Relaxed point defects in Co2AlSi2 (P-3m1)

Each is one defect in a periodic cell, named by the atoms that it adds and removes. Nearby atoms may have rearranged, and its site needn't be the most stable one. Unless it was free, the lattice is the bulk crystal's, which may come from another functional.

One interstitial P atom (Al14Co28PSi28), relaxed in r2SCAN with the lattice free:
71
Lattice="0 0 -9.1874 -7.8057 -6.7599 0 -1.9514 10.1399 0" pbc="T T T"
Al -5.851 -3.382 -8.916
Co -7.821 -4.522 -8.46
Co -5.853 -1.105 -8.46
Co -1.959 -1.13 -8.47
Co -7.798 2.262 -8.47
Co -3.899 2.252 -8.471
Co -5.829 5.622 -8.46
Co -1.941 5.623 -8.47
Si -7.839 -2.236 -7.62
Si -3.864 -2.232 -7.62
Si -1.975 1.117 -7.618
Si -5.843 1.153 -7.618
Si -7.8 4.463 -7.62
Si -3.879 4.485 -7.618
Si -1.948 7.885 -7.621
Si -7.882 -4.557 -6.241
Si -1.917 -1.119 -6.224
Si -5.853 -1.035 -6.241
Si -7.809 2.22 -6.224
Si -3.899 2.252 -6.215
Si -5.768 5.587 -6.241
Si -1.971 5.653 -6.224
Co -7.697 -2.321 -5.368
Co -4.009 -2.313 -5.368
Co -7.798 4.629 -5.368
Co -1.948 7.885 -5.366
Co -5.857 1.128 -5.35
Co -1.947 1.118 -5.35
Co -3.894 4.509 -5.35
P -5.851 -3.382 -4.932
Al -7.782 -6.732 -4.635
Al -7.786 -0.034 -4.635
Al -3.929 -0.021 -4.633
Al -5.853 3.413 -4.633
Al -1.917 3.362 -4.633
Al -3.935 6.761 -4.635
Co -1.934 -1.109 -3.9
Co -7.792 2.23 -3.9
Co -3.899 2.252 -3.878
Co -1.971 5.634 -3.9
Co -7.631 -4.412 -3.841
Co -5.853 -1.324 -3.841
Co -6.019 5.732 -3.841
Si -7.979 -2.157 -3.024
Si -3.726 -2.151 -3.024
Si -1.987 1.114 -3.032
Si -5.84 1.164 -3.032
Si -7.798 4.302 -3.024
Si -3.871 4.476 -3.032
Si -1.948 7.885 -3.038
Al -5.851 -3.382 -2.351
Si -7.93 -4.588 -1.592
Si -1.914 -1.12 -1.614
Si -5.856 -0.978 -1.592
Si -7.812 2.218 -1.614
Si -3.899 2.252 -1.62
Si -5.718 5.561 -1.592
Si -1.972 5.657 -1.614
Co -7.731 -2.295 -0.802
Co -3.969 -2.297 -0.802
Co -5.862 1.149 -0.776
Co -1.963 1.103 -0.776
Co -3.873 4.503 -0.776
Co -7.803 4.586 -0.802
Co -1.948 7.885 -0.779
Al -7.808 -0.011 -0.01
Al -3.907 -0.012 -0.022
Al -9.742 3.377 -0.01
Al -5.856 3.39 -0.022
Al -1.935 3.377 -0.022
Al -3.904 6.769 -0.01
